Computed properties of CdInS2Cl (P2/m)

CdInS2Cl was built from CdGaS2Cl (P2/m; itself a randomly generated crystal) by replacing Ga by In.

Method
VASP relaxed the cell in r2SCAN, with PBE PAW potentials (S, Cl, Cd, In_d), a 450 eV cutoff, Gaussian smearing of 0.02 eV. That geometry also served for G0W0@PBEsol (VASP). A copy was also relaxed with LDA (VASP).

Computing times, on virtual CPUs of a shared server
Method | k-points | One run
r2SCAN (VASP) | 6×7×3 | not given
r2SCAN (GPAW) | 6×7×3 | 3 min on 2 CPUs
LDA (VASP) | 6×7×3 | not given
MS2 (GPAW) | 6×7×3 | 2.7 min on 2 CPUs
HSE06@PBE (GPAW) | 3×4×2 | 45 s on 2 CPUs
G0W0@PBEsol (VASP) | 3×3×2 | not given
One run is the wall time to compute the 5-atom cell from scratch, at fixed geometry with those k-points, plus any analysis of its bands, orbitals and charges, which differs between methods.

A machine-learned potential finds that this structure, once disturbed, distorts and gains at least 109 meV per atom. The G0W0@PBEsol k-mesh misses a band edge, which was reached by a step of 0.17 eV along the r2SCAN bands. The formation energy's elemental references include the S8 molecule.

Structure
The crystal is monoclinic (P2/m). Its primitive cell in fractional coordinates:
a, b, c = 4.208, 3.714, 7.924 Å; α, β, γ = 90°, 101.52°, 90°
S 0.6781 0.5 0.3219
S 0.3219 0.5 0.6781
Cl 0 0 0
In 0.5 0 0.5
Cd 0.5 0.5 0

Cd has 4 Cl at 2.81 and 2 S at 2.51 Å; In has 4 S at 2.53 Å.

Stability
At 0 K, LDA finds it unstable against strain.

Properties
Property | r2SCAN | G0W0@PBEsol | LDA
Band gap (eV) | 1.08 | 1.43 | 0.60
Formation energy (eV/atom) | −0.751 | n/a | −0.650
Volume per atom (Å³) | 24.27 | n/a | 22.58
Harmonic-mean electron mass (m_e) | 0.216 | n/a | 0.184
Harmonic-mean hole mass (m_e) | 1.03 | n/a | 0.91
Highest TO phonon at Γ (cm⁻¹) | n/a | n/a | 350

In r2SCAN the gap is indirect; the valence edge is mainly S p; the conduction edge is mainly In s, Cd s and S s.